Relaxed surfaces of CuAl (Pmma)

Miller indices refer to the conventional cell with roughly a = 4.2 Å, b = 2.8 Å, c = 4.5 Å. A slab's termination, or an adsorbate's site, needn't be the most stable one. Unless it was free, the lattice is the bulk crystal's, which may come from another functional.

A (001) slab (4 Al and 4 Cu atoms), relaxed in r2SCAN:
8
Lattice="2.7175 0 0 0 4.2913 0 0 0 21.4129" pbc="T T F"
Cu 0 3.218 7.345
Al 1.359 1.073 7.398
Al 1.359 3.218 9.509
Cu 0 1.073 9.717
Cu 0 3.218 11.696
Al 1.359 1.073 11.904
Al 1.359 3.218 14.015
Cu 0 1.073 14.068
